Relaxed structures from a DFT study of interstitial H in amorphous In-Ga-Zn oxide (In:Ga:Zn = 2:2:1)

They can include metastable forms and reference structures, such as a clean host or a free molecule. Learned potentials proposed many of the starting structures, and made any amorphous part.

A periodic cell (Ga28HIn28O98Zn14, charge -1), relaxed in r2SCAN:
169
Lattice="12.855 0 0 0 12.855 0 0 0 12.855" pbc="T T T"
Ga 10.023 2.881 0.027
Ga 12.424 6.595 0.113
O 5.448 3.741 0.151
Zn 7.878 9.727 0.274
O 1.158 7.393 0.403
O 10.841 7.545 0.393
O 9.721 4.677 0.532
O 8.398 2.247 0.616
In 7.51 4.555 0.82
O 8.072 11.657 0.766
Ga 0.431 3.512 0.863
O 11.627 2.583 0.976
O 0.846 10.261 1.014
O 3.218 9.173 1.126
O 5.75 10 1.072
O 3.739 0.869 1.197
O 10.875 10.707 1.375
In 5.992 11.992 1.369
O 12.721 0.071 1.472
O 12.744 5.198 1.53
Ga 1.841 0.592 1.568
In 5.24 2.252 1.58
O 3.225 5.326 1.659
Ga 1.408 8.648 1.794
O 1.496 2.489 1.991
O 8.43 8.952 1.979
Zn 10.852 4.952 2.141
O 7.532 6.143 2.167
Ga 12.585 11.095 2.177
Ga 11.532 1.179 2.329
In 10.561 8.489 2.286
O 9.809 0.559 2.525
O 6.518 0.793 2.507
Ga 4.384 9.664 2.508
O 6.849 3.513 2.587
In 9.196 11.373 2.62
Zn 1.458 5.702 2.674
Ga 7.118 7.875 2.701
In 8.322 1.987 2.834
Zn 4.215 6.445 2.872
O 5.296 8.069 2.888
O 12.588 8.997 2.905
O 4.751 11.474 3.127
O 10.482 6.559 3.235
O 2.042 7.484 3.199
O 2.015 0.038 3.3
O 9.67 3.668 3.276
O 4.299 2.649 3.435
Ga 2.52 2.992 3.478
In 8.63 5.542 3.897
O 2.983 9.891 3.928
O 10.037 9.902 3.855
O 12.307 11.688 3.894
O 11.953 1.782 4.008
O 7.651 11.504 4.013
O 2.265 4.705 4.213
Ga 3.073 11.744 4.285
O 12.449 4.89 4.387
In 6.019 12.843 4.431
In 5.892 3.646 4.49
O 5.082 5.677 4.502
O 7.686 7.516 4.507
Ga 2.122 8.485 4.779
In 0.488 0.453 4.892
O 7.25 1.792 4.853
In 11.969 9.878 4.877
O 1.714 2.334 5.046
In 10.945 3.342 5.014
Ga 11.454 6.386 5.092
Zn 9.15 8.598 5.1
O 4.16 0.027 5.457
O 7.392 4.813 5.504
O 10.975 8.116 5.516
Ga 0.916 4.179 5.589
O 10.006 5.292 5.568
O 1.746 11.794 5.66
O 3.393 7.612 5.783
Ga 8.177 11.39 5.786
In 3.614 5.463 5.943
O 9.396 12.82 5.949
O 0.756 8.897 5.952
Zn 3.332 1.768 6.07
O 4.83 3.073 6.243
In 6.504 6.715 6.179
Ga 8.359 1.492 6.29
O 6.579 12.068 6.424
O 9.46 2.94 6.481
O 8.737 9.847 6.532
O 12.387 3.374 6.631
O 12.438 6.331 6.724
O 11.507 10.795 6.762
Ga 8.753 4.779 6.943
O 1.98 4.896 6.955
Zn 4.787 11.647 6.981
O 12.754 0.355 7.098
O 5.77 8.406 7.244
O 8.308 6.66 7.336
Ga 3.897 8.494 7.321
O 5.118 5.471 7.516
Ga 12.67 8.026 7.514
In 1.031 11.278 7.467
O 3.52 10.277 7.566
In 10.743 12.721 7.563
O 2.313 1.913 7.729
Ga 10.19 9.809 7.677
Ga 5.731 3.71 7.75
Zn 11.82 4.905 7.881
O 8.148 1.13 8.063
In 0.258 2.175 8.25
O 7.522 3.928 8.191
O 10.822 8.198 8.305
O 10 5.021 8.547
Zn 1.626 6.042 8.504
O 0.389 9.634 8.525
O 3.16 7.392 8.573
O 10.822 1.617 8.746
Ga 9.496 6.931 8.706
H 0.475 7.204 8.829
O 9.995 11.217 8.908
O 4.867 12.424 8.851
Ga 6.504 8.552 8.975
In 3.579 1.247 9.095
O 5.372 2.406 9.063
In 9.063 2.789 9.144
O 0.288 4.188 9.132
O 8.222 9.098 9.187
O 2.072 12.077 9.22
In 6.679 0.475 9.268
O 6.461 6.835 9.625
In 3.64 10.707 9.734
In 4.465 6.37 9.757
O 5.16 9.319 10.016
Ga 8.704 10.606 10.085
O 0.207 1.691 10.344
Ga 0.319 9.73 10.351
O 7.563 1.936 10.633
O 4.39 4.51 10.637
O 1.973 5.939 10.564
O 9.507 6.931 10.632
O 7.597 11.945 10.588
Zn 11.21 1.441 10.656
Ga 0.671 4.647 10.841
In 1.24 0.087 10.954
O 10.171 3.175 11.042
In 6.133 3.448 10.97
O 2.085 9.528 10.959
O 12.584 11.398 10.988
O 3.199 1.22 11.058
O 12.234 8.389 11.1
Zn 7.483 6.787 11.247
Zn 10.059 5.153 11.371
Zn 2.132 7.638 11.528
Ga 10.496 8.264 11.527
O 7.599 4.891 11.605
O 12.03 5.405 11.642
O 9.646 9.945 11.62
O 4.072 7.128 11.819
O 4.116 11.19 11.809
O 10.19 0.449 11.956
In 8.028 0.491 12.207
O 7.025 8.351 12.169
In 5.027 9 12.193
Ga 3.988 0.171 12.324
O 1.528 3.854 12.301
In 11.043 11.466 12.339
In 3.522 5.011 12.5
O 5.872 0.558 12.618
Zn 2.387 10.542 12.742
O 2.005 12.511 12.801

A periodic cell (Ga28HIn28O98Zn14, charge -1), relaxed in HSE06:
169
Lattice="12.855 0 0 0 12.855 0 0 0 12.855" pbc="T T T"
Ga 10.018 2.877 0.029
Ga 12.414 6.585 0.135
O 5.441 3.713 0.167
Zn 7.851 9.713 0.306
O 1.132 7.406 0.418
O 10.846 7.556 0.387
O 9.715 4.666 0.534
O 8.405 2.233 0.624
In 7.509 4.537 0.839
O 8.069 11.654 0.783
Ga 0.433 3.513 0.864
O 11.627 2.588 0.976
O 5.738 10.005 1.047
O 0.85 10.285 1.037
O 3.202 9.189 1.137
O 3.734 0.872 1.188
O 10.868 10.741 1.358
In 5.998 11.986 1.375
O 12.731 0.089 1.502
O 12.745 5.192 1.536
Ga 1.839 0.589 1.571
In 5.232 2.238 1.597
O 3.238 5.354 1.647
Ga 1.392 8.669 1.798
O 1.503 2.493 1.985
O 8.427 8.9 1.975
Zn 10.848 4.933 2.153
O 7.514 6.107 2.196
Ga 12.565 11.104 2.177
Ga 11.536 1.194 2.339
In 10.549 8.474 2.289
O 9.816 0.574 2.541
O 6.509 0.788 2.507
Ga 4.383 9.661 2.501
O 6.848 3.492 2.594
In 9.215 11.397 2.615
Zn 1.484 5.726 2.657
Ga 7.123 7.843 2.722
In 8.316 1.98 2.841
Zn 4.274 6.419 2.86
O 5.306 8.069 2.871
O 12.55 9.018 2.887
O 4.768 11.463 3.115
O 10.467 6.547 3.23
O 1.993 7.516 3.206
O 2.025 0.039 3.302
O 9.67 3.656 3.29
O 4.295 2.67 3.431
Ga 2.516 2.994 3.477
O 10.027 9.903 3.83
In 8.635 5.523 3.91
O 3.001 9.9 3.941
O 12.314 11.68 3.902
O 11.958 1.777 4.024
O 7.68 11.52 4.005
O 2.248 4.704 4.196
Ga 3.078 11.746 4.287
O 12.431 4.872 4.409
In 6.03 12.827 4.425
In 5.895 3.631 4.501
O 5.075 5.644 4.497
O 7.684 7.492 4.522
O 7.268 1.77 4.837
Ga 2.118 8.504 4.778
In 0.496 0.446 4.882
In 11.951 9.874 4.866
O 1.725 2.33 5.045
In 10.949 3.333 5.027
Ga 11.449 6.374 5.103
Zn 9.145 8.599 5.088
O 4.173 0.014 5.438
O 7.399 4.798 5.504
O 10.971 8.108 5.484
Ga 0.922 4.168 5.579
O 10.005 5.282 5.571
O 1.753 11.811 5.671
O 3.388 7.631 5.776
Ga 8.182 11.389 5.78
In 3.611 5.505 5.932
O 0.74 8.903 5.935
O 9.386 12.818 5.989
Zn 3.348 1.762 6.066
In 6.531 6.688 6.209
Ga 8.352 1.49 6.292
O 4.898 2.997 6.255
O 6.576 12.044 6.392
O 9.461 2.93 6.472
O 8.741 9.847 6.516
O 12.404 3.36 6.64
O 12.435 6.341 6.727
O 11.491 10.791 6.748
O 1.993 4.896 6.928
Ga 8.77 4.763 6.95
Zn 4.793 11.661 6.984
O 12.749 0.354 7.105
O 5.786 8.386 7.238
Ga 3.922 8.493 7.314
O 8.32 6.638 7.354
O 5.14 5.452 7.453
Ga 12.674 8.043 7.499
In 1.024 11.3 7.467
O 3.553 10.27 7.576
In 10.755 12.709 7.563
O 2.328 1.892 7.734
Ga 5.756 3.708 7.744
Ga 10.181 9.81 7.669
Zn 11.85 4.896 7.881
O 8.062 1.168 8.054
In 0.283 2.17 8.244
O 7.542 3.937 8.206
O 10.821 8.2 8.282
O 10.03 5.021 8.54
Zn 1.643 6.039 8.49
O 3.196 7.356 8.539
O 0.382 9.657 8.508
O 10.769 1.593 8.746
Ga 9.537 6.904 8.694
H 0.498 7.23 8.811
O 9.991 11.214 8.898
O 4.863 12.463 8.85
Ga 6.497 8.554 8.974
In 3.602 1.294 9.108
O 5.367 2.46 9.103
O 0.318 4.182 9.14
In 9.034 2.761 9.154
O 8.197 9.128 9.178
O 2.06 12.054 9.22
In 6.666 0.485 9.307
O 6.431 6.842 9.628
In 3.632 10.717 9.726
In 4.443 6.414 9.82
O 5.14 9.321 10.002
Ga 8.703 10.613 10.081
O 0.195 1.649 10.306
Ga 0.315 9.743 10.333
Zn 11.196 1.437 10.643
O 1.976 5.965 10.565
O 9.515 6.928 10.622
O 7.614 11.964 10.588
O 7.541 1.941 10.655
O 4.397 4.551 10.677
Ga 0.686 4.674 10.842
In 1.246 0.076 10.941
O 10.152 3.169 11.044
In 6.126 3.467 10.993
O 2.073 9.536 10.952
O 12.583 11.4 10.998
O 3.195 1.206 11.051
O 12.227 8.405 11.073
Zn 7.486 6.795 11.231
Zn 10.072 5.151 11.378
Ga 10.502 8.264 11.517
O 7.567 4.904 11.643
O 12.04 5.412 11.647
Zn 2.112 7.657 11.558
O 9.654 9.944 11.601
O 4.059 7.161 11.842
O 4.101 11.191 11.791
O 10.181 0.439 11.953
O 7.018 8.376 12.132
In 8.024 0.486 12.22
In 5.032 9.023 12.169
Ga 3.982 0.166 12.324
O 1.528 3.874 12.305
In 11.027 11.459 12.316
In 3.524 5.01 12.514
O 5.869 0.519 12.621
Zn 2.375 10.547 12.74
O 1.996 12.524 12.793

A periodic cell (Ga28HIn28O98Zn14, charge -1), relaxed in r2SCAN:
169
Lattice="12.855 0 0 0 12.855 0 0 0 12.855" pbc="T T T"
O 5.36 3.644 0.03
Ga 9.934 2.964 0.082
O 10.764 7.597 0.313
O 1.178 7.442 0.39
Zn 7.813 9.747 0.352
O 9.595 4.76 0.477
O 8.429 2.115 0.602
In 7.298 5.005 0.704
Ga 0.462 3.588 0.85
O 8.123 11.659 0.81
O 11.612 2.66 0.924
O 5.767 9.991 1.084
O 3.749 0.877 1.174
O 3.241 9.155 1.157
O 0.882 10.263 1.185
O 12.726 0.187 1.412
O 10.937 10.74 1.395
In 6.058 11.985 1.433
In 5.308 2.228 1.524
Ga 1.894 0.638 1.555
O 12.806 5.16 1.646
O 3.3 5.353 1.709
O 1.543 2.514 1.948
Zn 10.885 5.049 1.935
Ga 1.409 8.602 1.869
O 8.449 9.024 2.03
Ga 12.635 11.311 2.132
In 10.595 8.539 2.194
Ga 11.526 1.297 2.274
O 7.469 6.28 2.338
O 6.567 0.827 2.525
O 6.875 3.608 2.453
Ga 4.391 9.707 2.534
O 9.85 0.6 2.587
Zn 1.479 5.699 2.721
In 9.262 11.402 2.671
In 8.345 2.07 2.777
Zn 4.229 6.54 2.927
Ga 7.149 8.004 2.883
O 12.6 8.678 2.948
O 5.324 8.176 3.044
O 4.763 11.521 3.126
O 9.768 3.715 3.195
O 10.482 6.594 3.154
O 2.189 7.464 3.222
O 1.952 12.842 3.272
O 4.344 2.632 3.373
Ga 2.571 3.01 3.438
In 8.674 5.524 3.83
O 12.046 1.846 3.944
O 10.134 9.843 3.878
O 12.287 11.691 3.88
O 3.01 9.929 3.96
O 7.655 11.513 3.998
O 2.347 4.684 4.237
Ga 3.032 11.769 4.317
In 6.016 0.049 4.432
In 5.914 3.69 4.389
O 12.62 5.053 4.519
O 5.135 5.721 4.533
O 7.793 7.592 4.622
Ga 11.452 6.416 4.803
Ga 2.235 8.472 4.801
In 12.083 9.828 4.772
In 0.447 0.469 4.913
O 7.216 1.853 4.862
In 11.058 3.394 4.939
O 1.729 2.321 5
Zn 9.297 8.606 5.173
O 7.457 4.821 5.384
O 4.146 0.035 5.451
O 10.104 5.336 5.518
Ga 1.037 4.132 5.642
O 11.17 7.986 5.648
O 1.699 11.855 5.724
O 3.473 7.577 5.807
Ga 8.173 11.463 5.771
O 9.376 0.024 5.926
O 0.839 8.951 5.87
In 3.679 5.409 5.973
Zn 3.308 1.765 6.057
O 4.722 3.164 6.13
In 6.543 6.693 6.146
Ga 8.316 1.625 6.332
O 9.592 2.916 6.309
O 6.573 12.127 6.436
O 8.744 9.907 6.479
O 12.441 3.413 6.627
Ga 8.817 4.679 6.816
O 11.632 10.328 6.859
Zn 4.783 11.618 6.944
O 2.05 4.864 7.003
O 12.523 0.26 7.137
O 5.834 8.308 7.327
Ga 12.37 8.344 7.319
Ga 3.974 8.471 7.335
O 8.257 6.492 7.386
O 3.566 10.241 7.52
In 0.866 11.212 7.479
Ga 5.698 3.627 7.648
O 5.184 5.424 7.588
O 12.773 6.579 7.569
In 10.467 0.104 7.719
O 2.225 1.804 7.684
O 7.53 3.5 7.68
Ga 10.016 9.837 7.786
Zn 11.875 4.907 7.953
O 8.316 1.01 8.103
In 0.179 2.12 8.269
Zn 1.606 6.231 8.411
O 10.661 8.218 8.393
O 9.995 4.944 8.48
O 3.191 7.404 8.585
O 0.534 9.429 8.581
Ga 9.483 6.805 8.701
O 10.77 1.845 8.808
O 4.851 12.36 8.823
O 5.306 2.316 8.937
O 9.945 11.298 8.928
In 3.503 1.128 9.04
Ga 6.538 8.486 9.075
O 8.21 9.19 9.099
In 6.695 0.379 9.164
O 0.195 4.026 9.232
O 2.026 11.988 9.189
In 8.908 2.909 9.29
In 4.485 6.304 9.718
In 3.614 10.646 9.689
H 7.326 5.181 9.761
O 6.514 6.782 9.808
O 5.096 9.229 9.98
Ga 8.637 10.624 10.123
O 0.183 1.509 10.332
O 7.608 4.407 10.292
O 1.765 6.119 10.409
Ga 0.355 9.58 10.385
O 7.439 1.787 10.612
O 4.244 4.469 10.603
O 9.416 6.85 10.625
O 7.476 11.886 10.607
Zn 11.193 1.535 10.704
Ga 0.704 4.68 10.822
In 5.908 3.225 10.887
O 3.23 1.121 11.026
O 2.098 9.479 11.029
O 12.621 11.224 11.045
In 1.24 12.811 10.97
O 10.137 3.2 11.114
O 12.159 8.249 11.104
Zn 10.152 5.175 11.378
Ga 10.329 8.25 11.435
Zn 7.302 6.738 11.605
Zn 2.274 7.594 11.57
O 9.668 9.961 11.56
O 12.068 5.4 11.716
O 10.155 0.352 11.822
O 4.149 7.074 11.825
O 4.112 11.13 11.78
O 7.087 8.618 11.91
In 8.022 0.441 12.186
In 5.029 9.05 12.162
Ga 4.011 0.105 12.329
O 1.587 3.924 12.285
In 11.024 11.443 12.311
In 3.593 4.958 12.571
Ga 12.438 6.955 12.595
O 5.873 0.502 12.667
Zn 2.38 10.495 12.801
O 2.019 12.453 12.827

A periodic cell (Ga28HIn28O98Zn14, charge -1), relaxed in HSE06:
169
Lattice="12.855 0 0 0 12.855 0 0 0 12.855" pbc="T T T"
O 5.314 3.596 0.024
Ga 9.937 2.965 0.094
O 10.763 7.638 0.288
O 1.157 7.448 0.39
Zn 7.784 9.738 0.384
O 9.609 4.755 0.497
O 8.448 2.095 0.614
In 7.306 5 0.729
O 8.114 11.654 0.823
O 11.617 2.649 0.928
Ga 0.476 3.566 0.86
O 5.741 10.005 1.051
O 3.761 0.841 1.178
O 3.213 9.179 1.183
O 0.86 10.266 1.171
O 12.738 0.193 1.447
O 10.924 10.761 1.375
In 6.057 11.985 1.438
In 5.293 2.213 1.533
Ga 1.904 0.617 1.564
O 12.828 5.105 1.692
O 3.321 5.384 1.683
O 1.568 2.494 1.945
Ga 1.397 8.614 1.862
Zn 10.909 5.027 1.956
O 8.444 8.982 2.032
Ga 12.617 11.306 2.122
In 10.584 8.526 2.187
Ga 11.526 1.299 2.288
O 6.869 3.59 2.448
O 7.469 6.251 2.369
O 6.557 0.827 2.526
Ga 4.392 9.711 2.531
O 9.852 0.605 2.603
Zn 1.524 5.705 2.684
In 9.274 11.416 2.66
In 8.337 2.062 2.779
Zn 4.248 6.546 2.926
Ga 7.155 7.976 2.902
O 12.58 8.689 2.923
O 5.337 8.183 3.022
O 4.789 11.508 3.125
O 9.764 3.696 3.215
O 10.477 6.583 3.151
O 2.178 7.481 3.217
O 1.969 12.835 3.286
O 4.339 2.652 3.363
Ga 2.564 2.998 3.449
In 8.678 5.498 3.842
O 10.136 9.84 3.85
O 12.307 11.666 3.88
O 12.04 1.833 3.965
O 3.038 9.933 3.991
O 7.687 11.53 3.986
O 2.328 4.675 4.228
Ga 3.029 11.762 4.344
In 6.022 0.033 4.424
In 5.91 3.684 4.387
O 5.126 5.706 4.534
O 12.585 5.023 4.559
O 7.789 7.578 4.637
Ga 11.432 6.4 4.803
Ga 2.243 8.471 4.798
In 12.079 9.805 4.753
In 0.451 0.454 4.893
O 7.21 1.845 4.857
O 1.729 2.312 5.006
In 11.056 3.381 4.961
Zn 9.293 8.613 5.157
O 4.152 0.026 5.445
O 7.448 4.81 5.384
O 10.084 5.328 5.517
Ga 1.032 4.124 5.643
O 11.165 7.974 5.632
O 1.685 11.867 5.747
O 3.469 7.573 5.811
O 0.825 8.922 5.839
Ga 8.186 11.473 5.759
O 9.373 0.036 5.948
In 3.678 5.412 5.969
Zn 3.308 1.757 6.065
O 4.733 3.151 6.131
In 6.554 6.671 6.16
Ga 8.303 1.626 6.33
O 9.581 2.912 6.308
O 6.578 12.116 6.395
O 8.76 9.92 6.46
O 12.45 3.394 6.645
Ga 8.815 4.671 6.822
O 11.642 10.307 6.834
O 2.05 4.871 6.985
Zn 4.803 11.628 6.95
O 12.501 0.262 7.167
O 5.845 8.287 7.321
Ga 12.376 8.351 7.303
Ga 3.993 8.464 7.329
O 8.254 6.474 7.399
O 3.614 10.232 7.531
In 0.822 11.252 7.492
Ga 5.699 3.634 7.645
O 5.184 5.423 7.564
O 12.771 6.593 7.602
In 10.447 0.136 7.731
O 2.233 1.792 7.704
O 7.531 3.508 7.692
Ga 10.027 9.845 7.763
Zn 11.897 4.899 7.967
O 8.276 1.02 8.1
In 0.191 2.116 8.281
Zn 1.616 6.237 8.412
O 10.65 8.223 8.371
O 10.008 4.943 8.469
O 3.21 7.396 8.578
O 0.523 9.459 8.565
Ga 9.504 6.792 8.688
O 10.733 1.858 8.821
O 4.859 12.397 8.82
O 9.949 11.308 8.896
O 5.301 2.354 8.964
In 3.519 1.155 9.057
Ga 6.544 8.489 9.065
O 8.195 9.222 9.085
In 6.688 0.409 9.2
O 2.02 11.972 9.192
In 8.895 2.917 9.3
O 0.206 4.013 9.256
In 4.485 6.332 9.738
In 3.615 10.653 9.675
H 7.325 5.187 9.751
O 6.504 6.791 9.807
O 5.107 9.251 9.965
Ga 8.643 10.649 10.096
O 0.164 1.467 10.311
O 7.606 4.419 10.283
O 1.768 6.127 10.417
Ga 0.361 9.599 10.367
O 7.433 1.806 10.633
O 4.266 4.507 10.62
O 9.431 6.851 10.609
O 7.499 11.913 10.598
Zn 11.179 1.541 10.707
Ga 0.707 4.697 10.835
In 5.921 3.257 10.899
O 3.222 1.105 11.025
O 2.092 9.479 11.018
In 1.247 12.803 10.963
O 10.128 3.206 11.129
O 12.144 8.279 11.074
O 12.623 11.227 11.05
Zn 10.161 5.183 11.405
Ga 10.311 8.267 11.408
O 9.674 9.978 11.521
Zn 7.28 6.729 11.61
Zn 2.281 7.602 11.587
O 12.077 5.431 11.722
O 10.148 0.337 11.82
O 4.159 7.105 11.825
O 4.098 11.128 11.755
O 7.092 8.611 11.92
In 5.048 9.071 12.126
In 8.023 0.439 12.196
Ga 4.012 0.094 12.325
O 1.586 3.93 12.291
In 11.018 11.435 12.291
Ga 12.429 7.016 12.544
In 3.599 4.946 12.57
O 5.876 0.47 12.665
Zn 2.371 10.494 12.796
O 2.012 12.457 12.822
